Relaxed structures from a DFT study of the aqueous cleavage of the Ga-N bond of Ga(OH)2(H2O)-NHGa(OH)2(H2O) (a cluster model of GaN) by HCl; 3 further explicit waters, its parts already together

They can include metastable forms and fragments. Learned potentials proposed many of the starting structures.

The reactants' complex (1 Cl, 2 Ga, 16 H, 1 N and 9 O atoms, singlet), relaxed in B3LYP-D4 in a continuum of water:
29
pbc="F F F"
O 0.044 -2.057 1.158
Ga -1.299 -0.659 1.053
O -2.402 -1.127 2.438
O -2.045 -0.627 -0.639
N -0.285 0.992 1.326
Ga 1.216 1.451 0.133
O 2.519 0.149 0.207
O 0.48 1.453 -1.649
O 1.742 3.201 0.306
Cl 2.039 -1.045 3.144
O -2.068 1.99 -1.419
O 1.677 -2.109 -0.878
O -0.11 -0.893 -2.538
H 0.711 -1.836 1.884
H -3.11 -0.478 2.568
H -2.843 -1.175 -0.695
H -0.465 1.812 -1.636
H 0.093 0.956 2.281
H 2.561 -0.197 1.127
H 0.359 0.52 -2.054
H -0.945 1.779 1.319
H 2.162 3.368 1.162
H -2.557 2.135 -2.243
H -2.232 1.043 -1.173
H 2.358 -2.796 -0.933
H 0.612 -2.183 0.329
H 2.12 -1.271 -0.547
H 0.554 -1.476 -2.105
H -0.886 -0.922 -1.924

The products' complex (1 Cl, 2 Ga, 16 H, 1 N and 9 O atoms, singlet), relaxed in B3LYP-D4 in a continuum of water:
29
pbc="F F F"
O 1.431 1.355 3.309
Ga 0.634 0.302 2.043
O -0.028 -1.288 2.688
O 1.914 -0.123 0.664
N -0.837 1.188 1.075
Ga -0.146 -0.062 -2.353
O 0.118 1.632 -1.611
O 0.669 -1.279 -1.204
O -1.979 -0.303 -2.514
Cl 0.882 -0.187 -4.334
O -0.976 -2.664 0.59
O -2.858 -0.684 0.066
O 2.543 2.074 -0.615
H 1.813 2.159 2.925
H 0.601 -1.748 3.265
H 1.442 -0.633 -0.119
H 2.289 0.707 0.23
H -1.617 0.535 0.858
H -0.293 2.333 -2.139
H 0.028 -1.833 -0.706
H -0.503 1.538 0.154
H -2.206 -1.074 -3.056
H 1.669 1.997 -1.093
H -0.597 -2.272 1.424
H -1.043 -3.618 0.739
H -2.62 -0.525 -0.881
H -2.333 -1.482 0.293
H 3.224 1.975 -1.297
H -1.222 1.979 1.6

An intermediate (1 Cl, 2 Ga, 16 H, 1 N and 9 O atoms, singlet), relaxed in B3LYP-D4 in a continuum of water:
29
pbc="F F F"
O -0.31 -2.436 -1.462
Ga 0.528 -0.827 -1.16
O 1.962 -0.337 -2.211
O -0.863 0.458 -1.469
N 1.168 -0.654 0.686
Ga 0.097 0.169 2.114
O -0.056 1.997 1.871
O -1.566 -0.653 2.06
O 2.595 2.208 -1.517
Cl 1.125 -0.265 4.048
O -3 -0.093 -0.114
O 0.02 2.737 -0.703
O -1.362 -3.223 0.998
H -1.459 -2.35 1.439
H 1.776 -0.429 -3.158
H -0.568 1.406 -1.199
H -1.735 0.252 -0.989
H 2.058 -0.143 0.65
H 0.566 2.493 2.425
H 0.028 2.538 0.273
H 2.419 1.287 -1.844
H 1.414 -1.599 1.002
H -2.069 -0.538 2.88
H -2.535 -0.332 0.737
H 0.313 -3.116 -1.763
H 0.963 2.655 -0.99
H -3.41 -0.915 -0.424
H 2.9 2.703 -2.291
H -0.998 -2.994 0.111
